Relaxed point defects in LiCd10Ga5Cu4S20 (P2)

Each is one defect in a periodic cell, named by the atoms that it adds and removes. Nearby atoms may have rearranged, and its site needn't be the most stable one. Unless it was free, the lattice is the bulk crystal's, which may come from another functional.

In in place of one Cd atom (Cd39Cu16Ga20InLi4S80, charge +1), relaxed in r2SCAN:
160
Lattice="-11.1732 0 0.023 5.5635 0 11.1558 0 28.1952 0" pbc="T T T"
Li -5.586 0.082 0.018
Li -0.007 0.092 0.01
Cd -5.59 6.192 0.014
Ga -2.794 15.278 0.005
Ga -5.586 17.736 0.012
Ga 0 17.736 -0.001
Cu -8.38 20.255 0.017
Cd -0.002 22.931 0
S -4.27 1.505 1.349
S -6.933 26.739 1.347
S -1.325 26.726 1.332
S -9.867 1.571 1.394
S -1.387 4.617 1.405
S -6.996 4.661 1.414
S -9.782 7.814 1.412
S -4.175 7.799 1.395
S -6.961 10.954 1.414
S -1.384 10.968 1.396
S -9.758 14.125 1.426
S -4.176 14.124 1.412
S -7.007 16.578 1.395
S -1.42 16.577 1.383
S -9.817 19.044 1.399
S -4.229 19.043 1.389
S -7.078 21.496 1.522
S -1.496 21.494 1.513
S -9.668 24.275 1.495
S -4.084 24.283 1.486
Cd -8.379 0.098 2.835
Cd -2.808 0.098 2.772
Cd -5.592 3.049 2.802
In -0.007 3.074 2.792
Cd -8.385 6.208 2.79
Cd -2.801 6.208 2.812
Cd -5.593 9.313 2.802
Cd -0.006 9.351 2.79
Cd -8.379 12.472 2.806
Cd -2.805 12.472 2.8
Cu -5.592 15.349 2.803
Cu -0.006 15.348 2.791
Cu -8.387 17.806 2.809
Cu -2.799 17.806 2.798
Ga -5.593 20.223 2.803
Ga -0.007 20.223 2.792
Ga -8.383 22.937 2.809
Ga -2.803 22.937 2.798
Cu -5.593 25.575 2.803
Cu -0.006 25.553 2.792
S -4.108 21.495 4.084
S 1.483 21.494 4.07
S -7.102 24.283 4.12
S -1.518 24.274 4.112
S -1.32 1.571 4.212
S 1.375 4.617 4.175
S -4.189 4.662 4.189
S -7.011 7.799 4.208
S -1.403 7.814 4.191
S -4.224 10.953 4.19
S 1.372 10.968 4.185
S -7.009 14.124 4.194
S -1.426 14.124 4.18
S -4.178 16.577 4.212
S 1.408 16.577 4.2
S -6.956 19.043 4.218
S -1.369 19.044 4.207
S -6.915 1.506 4.255
S -4.254 26.739 4.259
S 1.312 26.726 4.251
Li -5.6 0.083 5.587
Li -0.008 0.093 5.574
Cd 2.797 2.974 5.619
Cd -2.823 3.067 5.627
Cd -5.595 6.193 5.589
Cd -0.035 6.203 5.595
Cd -8.39 9.37 5.6
Cd -2.808 9.366 5.589
Cd -5.599 12.513 5.596
Cd -0.013 12.521 5.585
Ga -2.806 15.278 5.59
Ga 2.782 15.278 5.578
Ga -5.598 17.736 5.595
Ga -0.012 17.736 5.584
Cu -2.805 20.255 5.589
Cu 2.783 20.254 5.579
Cd -5.599 22.938 5.597
Cd -0.01 22.93 5.584
Ga -2.802 25.701 5.591
Ga 2.781 25.702 5.581
S -4.266 1.499 6.903
S 1.283 1.496 6.933
S -6.929 26.73 6.924
S -1.343 26.742 6.907
S -7.019 4.662 6.967
S -1.398 4.659 7.003
S -4.2 7.808 6.976
S 1.394 7.798 6.958
S -6.975 10.954 7.001
S -1.39 10.957 6.982
S -4.185 14.121 6.998
S 1.402 14.125 6.987
S -7.018 16.578 6.978
S -1.432 16.577 6.967
S -4.241 19.043 6.972
S 1.345 19.043 6.961
S -7.091 21.496 7.108
S -1.505 21.495 7.097
S -4.094 24.285 7.072
S 1.49 24.28 7.056
Cd -5.61 3.042 8.348
Cd -2.811 0.123 8.38
Cd 2.775 0.109 8.369
Cd -0.011 3.043 8.413
Cd -2.81 6.206 8.38
Cd 2.776 6.191 8.368
Cd -5.605 9.319 8.393
Cd -0.016 9.319 8.367
Cd -2.811 12.466 8.381
Cd 2.776 12.469 8.369
Cu -5.603 15.348 8.385
Cu -0.018 15.348 8.376
Cu -2.81 17.806 8.381
Cu 2.776 17.807 8.369
Ga -5.603 20.224 8.387
Ga -0.017 20.223 8.376
Ga -2.811 22.94 8.381
Ga 2.776 22.94 8.37
Cu -5.603 25.573 8.393
Cu -0.02 25.573 8.369
S -4.116 21.495 9.665
S 1.469 21.496 9.655
S -1.528 24.285 9.691
S 4.06 24.281 9.684
S 4.268 1.495 9.803
S -4.223 4.658 9.757
S 1.4 4.661 9.792
S -1.421 7.808 9.783
S 4.158 7.798 9.778
S -4.232 10.957 9.779
S 1.354 10.954 9.76
S -1.437 14.122 9.764
S 4.149 14.125 9.751
S -4.189 16.577 9.795
S 1.397 16.578 9.783
S -1.38 19.043 9.79
S 4.207 19.044 9.778
S 1.305 26.73 9.837
S -1.355 1.499 9.857
S -4.279 26.743 9.855
Cd 2.755 2.973 11.118
Cd -2.8 3.065 11.134
Cd -5.587 6.202 11.163
Cd -2.813 9.366 11.17
Cd 2.769 9.37 11.16
Cd -5.607 12.521 11.176
Cd -0.022 12.513 11.164
Ga -2.815 15.278 11.172
Cu 2.769 20.254 11.16
Cd -0.023 22.939 11.165
Ga -2.82 25.702 11.171
Ga 2.769 25.703 11.159

In in place of one Cd atom (Cd39Cu16Ga20InLi4S80, charge -1), relaxed in r2SCAN:
160
Lattice="-11.1732 0 0.023 5.5635 0 11.1558 0 28.1952 0" pbc="T T T"
Li -11.149 0.092 0.04
Cd -8.367 3.014 0.029
Cd -2.77 3.033 0.014
Cd -11.163 6.186 0.025
Cd -5.584 6.184 0.016
Cu -8.384 20.261 0.03
Cd -5.573 22.962 0.022
Ga -8.342 25.756 0.042
In -11.019 22.482 0.248
S -6.848 26.797 1.331
S -1.321 26.753 1.347
S -9.836 1.513 1.375
S -4.249 1.538 1.352
S -6.985 4.669 1.417
S -1.385 4.674 1.41
S -9.766 7.817 1.413
S -4.185 7.816 1.401
S -6.97 10.963 1.407
S -1.388 10.959 1.396
S -9.781 14.116 1.409
S -4.177 14.118 1.388
S -7.039 16.562 1.377
S -1.428 16.589 1.366
S -4.294 19.006 1.391
S -9.846 19.057 1.401
S -7.089 21.52 1.519
S -4.087 24.291 1.52
S -9.596 24.442 1.543
S -1.898 21.245 1.781
Cd -8.355 0.119 2.816
Cd -2.781 0.14 2.796
Cd 0.013 3.049 2.805
Cd -5.585 3.05 2.816
Cd -8.38 6.192 2.815
Cd -2.793 6.193 2.799
Cd -5.597 9.324 2.799
Cd -0.011 9.323 2.785
Cd -8.401 12.47 2.793
Cd -2.81 12.473 2.784
Cu -5.62 15.329 2.769
Cu -0.023 15.352 2.77
Cu -8.421 17.805 2.781
Cu -2.818 17.802 2.802
Ga -5.617 20.253 2.815
Ga -0.074 20.268 2.781
Ga -8.367 23.037 2.789
Cu -5.581 25.606 2.821
Cu 0.005 25.61 2.821
Ga -2.899 22.931 2.906
S 1.494 21.519 4.01
S -7.082 24.332 4.149
S -1.531 24.296 4.113
S -4.183 4.674 4.207
S 1.411 4.668 4.203
S -6.994 7.818 4.214
S -1.406 7.816 4.201
S -4.222 10.964 4.188
S 1.362 10.962 4.176
S -7.027 14.114 4.181
S -1.435 14.121 4.168
S -4.198 16.545 4.179
S 1.393 16.561 4.194
S -6.99 19.024 4.194
S -1.362 18.994 4.233
S -4.237 21.514 4.214
S -6.896 1.514 4.282
S -1.312 1.521 4.264
S -4.247 26.77 4.276
S 1.334 26.777 4.298
Cu 2.759 20.264 5.543
Cd 0.075 22.997 5.523
Li -5.585 0.096 5.627
Li 0.002 0.12 5.617
Cd -8.376 3.016 5.616
Cd -2.793 3.027 5.593
Cd -5.593 6.187 5.599
Cd -0.005 6.186 5.586
Cd -2.809 9.36 5.583
Cd 2.778 9.363 5.572
Cd -5.609 12.517 5.583
Cd -0.023 12.517 5.57
Ga -2.817 15.282 5.575
Ga 2.766 15.277 5.566
Ga -5.619 17.724 5.551
Ga -0.014 17.729 5.595
Cu -2.814 20.232 5.57
Ga -8.372 25.749 5.636
Ga -2.785 25.741 5.598
Cd -5.661 23.006 5.7
S -4.264 1.526 6.937
S 1.336 1.515 6.95
S -4.255 18.986 6.915
S -1.322 26.753 6.933
S -6.991 4.671 7.002
S -1.404 4.67 6.987
S -4.191 7.815 6.983
S 1.393 7.818 6.97
S -6.979 10.962 6.991
S -1.395 10.963 6.978
S -4.197 14.121 6.985
S 1.393 14.111 6.976
S -1.437 16.548 6.966
S -7.031 16.566 6.957
S 1.359 19.03 6.951
S -1.414 21.511 6.968
S -6.888 26.724 6.975
S -7.127 21.483 7.118
S -4.06 24.325 7.077
S 1.528 24.301 7.078
Ga -5.568 20.236 8.328
Ga -0.021 20.242 8.333
Ga -2.721 22.948 8.28
Cd -2.795 0.14 8.394
Cd 2.81 0.12 8.399
Cd -5.588 3.053 8.398
Cd 0.001 3.057 8.387
Cd -2.803 6.19 8.384
Cd 2.783 6.196 8.37
Cd -5.606 9.322 8.38
Cd -0.022 9.323 8.367
Cd -2.822 12.47 8.367
Cd 2.77 12.469 8.361
Cu -0.018 15.334 8.376
Cu -5.616 15.352 8.371
Cu -2.815 17.796 8.356
Cu 2.785 17.816 8.369
Ga 2.811 22.98 8.419
Cu 0.002 25.575 8.395
Cu -5.619 25.53 8.492
S -3.886 21.355 9.394
S 1.443 21.505 9.635
S 4.142 14.123 9.741
S -1.508 24.281 9.682
S -1.316 1.523 9.845
S 4.274 1.523 9.844
S -4.186 4.669 9.795
S 1.399 4.677 9.782
S -1.417 7.816 9.783
S 4.171 7.817 9.774
S -4.233 10.961 9.772
S 1.352 10.961 9.759
S -1.455 14.116 9.758
S -4.207 16.581 9.785
S 1.392 16.574 9.772
S -1.375 19.035 9.758
S 4.222 19.073 9.754
S 4.126 24.198 9.781
S 1.357 26.715 9.851
S -4.245 26.76 9.856
Li 0.041 0.114 11.149
Cd 5.547 12.51 11.141
Ga 2.767 15.295 11.147
Ga -0.055 17.734 11.149
Ga 5.554 17.77 11.142
Cu 2.702 20.224 11.092
Cd -2.817 9.359 11.168
Cd 2.763 9.356 11.155
Cd -0.034 12.515 11.153
Ga -2.843 15.28 11.157
Ga 2.833 25.668 11.16
